Relaxed surfaces of Gd2FeSbO7 (Imma)

Miller indices refer to the conventional cell with roughly a = 7.3 Å, b = 7.4 Å, c = 10.4 Å. A slab's termination, or an adsorbate's site, needn't be the most stable one. Unless it was free, the lattice is the bulk crystal's, which may come from another functional.

A (010) slab (6 Fe, 12 Gd, 42 O and 6 Sb atoms), relaxed in r2SCAN+U:
66
Lattice="7.2525 0 0 0 10.2968 0 0 0 26.9775" pbc="T T F"
O 1.546 6.403 7.751
O 5.708 6.402 7.752
Gd 3.629 4.89 8.143
Sb 0.002 5.233 8.089
O 1.428 3.866 8.299
O 5.831 3.865 8.296
O 3.627 3.187 9.588
O 3.627 6.276 9.795
Gd 1.826 7.752 9.808
Gd 5.428 7.751 9.809
O 0.001 8.908 9.833
O 3.627 9.284 9.759
O 0.001 1.88 9.938
Fe 1.716 2.691 9.913
Fe 5.537 2.692 9.912
O 0.002 5.959 9.889
O 2.178 1.294 11.308
O 5.074 1.294 11.309
O 1.508 3.931 11.407
O 5.746 3.931 11.406
Gd 0 0.025 11.521
Sb 3.626 10.249 11.521
Sb 0 5.199 11.701
Gd 3.625 5.31 11.795
O 2.131 9.041 11.929
O 5.122 9.041 11.93
O 1.467 6.482 11.958
O 5.786 6.483 11.955
O 3.626 0.75 13.488
O -0.001 1.289 13.488
Gd 1.86 2.466 13.489
Gd 5.392 2.467 13.488
O 3.626 3.837 13.489
O 7.251 4.356 13.489
O 3.626 6.866 13.489
Fe 1.763 7.831 13.489
Fe 5.488 7.831 13.488
O -0.001 8.613 13.489
O 1.466 6.483 15.021
O 5.784 6.482 15.019
O 2.129 9.041 15.047
O 5.12 9.041 15.048
Gd 3.625 5.311 15.182
Sb 7.251 5.199 15.276
Gd 7.251 0.025 15.456
Sb 3.625 10.249 15.456
O 1.506 3.931 15.571
O 5.744 3.931 15.571
O 2.177 1.295 15.668
O 5.074 1.294 15.669
O 7.251 1.88 17.039
Fe 1.714 2.692 17.065
Fe 5.534 2.691 17.064
O 7.25 5.959 17.088
O 7.25 8.908 17.144
O 3.624 6.276 17.182
Gd 1.823 7.752 17.168
Gd 5.425 7.752 17.169
O 3.624 9.284 17.218
O 3.624 3.187 17.389
O 1.42 3.865 18.681
O 5.824 3.866 18.678
Gd 3.622 4.89 18.834
Sb 7.249 5.233 18.888
O 1.543 6.402 19.225
O 5.705 6.403 19.226

A (011) slab (4 Fe, 8 Gd, 28 O and 4 Sb atoms, net moment 0.2 μB), relaxed in r2SCAN+U with the first 19 atoms held:
44
Lattice="7.2525 0 0 -3.6252 6.3295 0 0 0 25.9308" pbc="T T F"
O 0.001 2.448 11.211
O -1.461 5.12 11.197
O 1.463 5.119 11.198
Gd 0 0 11.724
Sb 3.626 0 11.724
Fe -1.813 3.165 11.724
Fe 1.814 3.165 11.724
O 3.627 3.882 12.237
O 2.164 1.21 12.25
O 5.088 1.209 12.251
O -1.462 3.298 13.744
O 1.462 3.298 13.745
O 0.001 5.9 13.68
O 3.627 6.318 13.979
Gd 1.813 1.023 14.719
Gd 5.439 1.023 14.719
Sb 0 4.188 14.719
Gd 3.626 4.188 14.719
O 3.626 2.057 15.459
O 3.631 3.996 7.824
O 2.055 1.223 7.859
O 5.195 1.247 7.862
O -0.001 4.247 8.113
Sb 3.616 2.175 8.638
Gd -1.812 5.29 8.712
Gd 1.813 5.28 8.723
Gd 0.005 2.176 8.845
O -0.002 0.012 9.563
O 3.628 0.474 9.816
O 2.175 3.005 9.796
O 5.075 2.986 9.816
O -1.483 5.083 15.673
O 1.484 5.082 15.674
O 0.004 2.493 15.819
O 1.493 0.838 17.302
O 5.748 0.852 17.263
O 3.626 4.582 17.337
Fe -1.737 5.213 17.59
Fe 1.744 5.218 17.587
Gd 3.624 2.078 17.731
Sb -0.001 2.118 17.779
O 0.007 5.912 18.109
O -1.526 3.324 18.2
O 1.538 3.315 18.19

A (031) slab (10 Fe, 20 Gd, 70 O and 10 Sb atoms), relaxed in r2SCAN+U with the first 42 atoms held:
110
Lattice="7.2525 0 0 -3.6252 15.8779 0 0 0 27.1065" pbc="T T F"
O 0.001 12.089 11.481
Sb 0 5.008 11.686
Gd 3.626 5.008 11.686
Fe -1.813 12.947 11.686
Fe 1.814 12.947 11.686
O 3.627 13.805 11.89
O 1.462 6.199 12.253
O 5.79 6.199 12.252
O 3.626 0.34 12.465
O -0.001 0.84 12.585
O 2.164 8.697 12.847
O 5.088 8.697 12.849
Gd 1.813 2.077 12.88
Gd 5.439 2.077 12.88
Gd 0 10.016 12.88
Sb 3.626 10.016 12.88
O -2.164 11.335 12.912
O 2.164 11.335 12.911
O 3.626 3.314 13.175
O -0.001 3.814 13.294
O -1.462 13.833 13.506
O 1.462 13.833 13.507
O 3.626 6.227 13.869
Fe 1.813 7.085 14.073
Fe 5.439 7.085 14.073
Sb 0 15.024 14.073
Gd 3.626 15.024 14.073
O -0.001 7.943 14.278
O 2.163 0.338 14.64
O 5.087 0.337 14.641
O 3.626 10.356 14.853
O -0.001 10.856 14.972
O 1.461 2.835 15.236
O 5.789 2.835 15.235
Sb -0.001 4.154 15.267
Gd 3.625 4.154 15.267
O 1.461 5.473 15.299
O 5.789 5.473 15.298
Gd -1.814 12.093 15.267
Gd 1.813 12.093 15.267
O 3.626 13.33 15.562
O -0.001 13.83 15.682
O 3.629 12.232 7.72
O 0.002 12.545 7.903
O -1.539 6.9 8.037
O 1.542 6.9 8.037
O 1.443 4.335 8.068
O 5.816 4.334 8.066
Gd 3.628 5.514 8.15
Sb 0.002 5.703 8.156
Gd -1.828 13.72 8.312
Gd 1.831 13.72 8.312
O 3.628 15.013 8.433
O 0.002 15.42 8.466
O -2.072 9.74 8.781
O 2.076 9.74 8.78
Sb 3.628 10.902 9.156
O 0.001 2.187 9.317
Fe 1.722 2.94 9.438
Fe 5.532 2.94 9.437
O 3.627 3.681 9.442
Gd 0.002 10.968 9.387
O -2.177 12.079 9.944
O 2.18 12.079 9.943
O 0.001 6.124 10.066
O 3.627 6.575 10.064
Gd 1.846 8.025 10.218
Gd 5.41 8.024 10.218
Gd 0 0.02 10.384
Sb 0.001 15.862 10.354
O 2.183 1.337 10.516
O 5.069 1.337 10.517
O -1.484 14.579 10.54
O 1.486 14.579 10.541
O 0.001 9.108 10.806
O 3.627 9.687 10.889
O 1.492 3.819 11.18
O 5.761 3.819 11.179
O 2.146 7.991 15.871
O 5.102 7.99 15.873
O -0.001 0.343 16.311
Gd -0.003 8.973 16.274
Fe 1.801 1.278 16.47
Fe 5.45 1.276 16.468
Sb 3.624 9.094 16.538
O 3.625 2.052 16.703
O -2.1 10.322 17.071
O 2.096 10.322 17.07
O -0.002 4.582 17.201
O 3.624 4.88 17.386
Gd 1.82 6.29 17.64
Gd 5.428 6.29 17.641
Sb -0.002 14.253 17.562
Gd 3.625 14.434 17.561
O -1.528 12.973 17.723
O 1.525 12.972 17.723
O -1.455 15.505 17.695
O 1.45 15.505 17.698
O -0.002 7.446 17.868
O 3.623 7.807 18.057
O 1.408 2.204 18.243
O 5.837 2.206 18.241
Gd 3.623 3.171 18.667
Fe -1.815 11.304 18.701
Fe 1.81 11.303 18.701
Sb -0.003 3.481 18.783
O -0.003 11.034 19.132
O 3.623 11.61 19.183
O 1.55 4.525 19.394
O 5.697 4.525 19.394

A (101) slab (4 Fe, 8 Gd, 28 O and 4 Sb atoms), relaxed in r2SCAN+U with the first 19 atoms held:
44
Lattice="7.2941 0 0 3.578 6.3575 0 0 0 27.239" pbc="T T F"
Sb 3.634 2.124 11.681
Gd 7.281 2.124 11.681
Fe 5.423 5.303 11.681
Sb 9.07 5.303 11.681
O 5.133 3.319 12.133
O 2.148 3.388 12.135
O 3.552 6.022 12.133
O 3.589 1.779 13.62
O 8.747 5.433 13.619
O 5.702 5.466 13.671
O 7.284 2.127 13.896
Gd 0 0 14.646
Fe 3.647 0 14.646
Gd 1.789 3.179 14.646
Gd 5.436 3.179 14.646
O 3.588 4.231 15.396
O 5.171 0.891 15.62
O 2.125 0.925 15.672
O 7.283 4.579 15.672
O 5.304 3.218 7.856
O 2.046 3.283 7.931
O 7.255 6.355 7.998
Gd 5.351 1.171 8.749
Fe 3.698 4.029 8.689
Gd 7.284 4.232 8.67
Gd 1.968 1.112 8.846
O 7.295 1.995 9.484
O 4.999 5.24 9.613
O 9.456 5.213 9.739
O 3.691 2.408 9.772
O 2.156 0.92 11.24
O 7.278 4.589 11.188
O 5.107 0.867 11.26
O 8.973 3.116 16.856
O 7.282 0.309 17.193
O 5.697 3.02 17.189
Fe 5.333 0.987 17.473
Sb 1.742 1.201 17.625
Sb 7.336 4.11 17.625
Gd 3.649 4.267 17.634
O 3.566 1.766 18.117
O 8.722 5.422 18.116
O 5.752 5.497 18.081
O 7.829 2.448 18.844
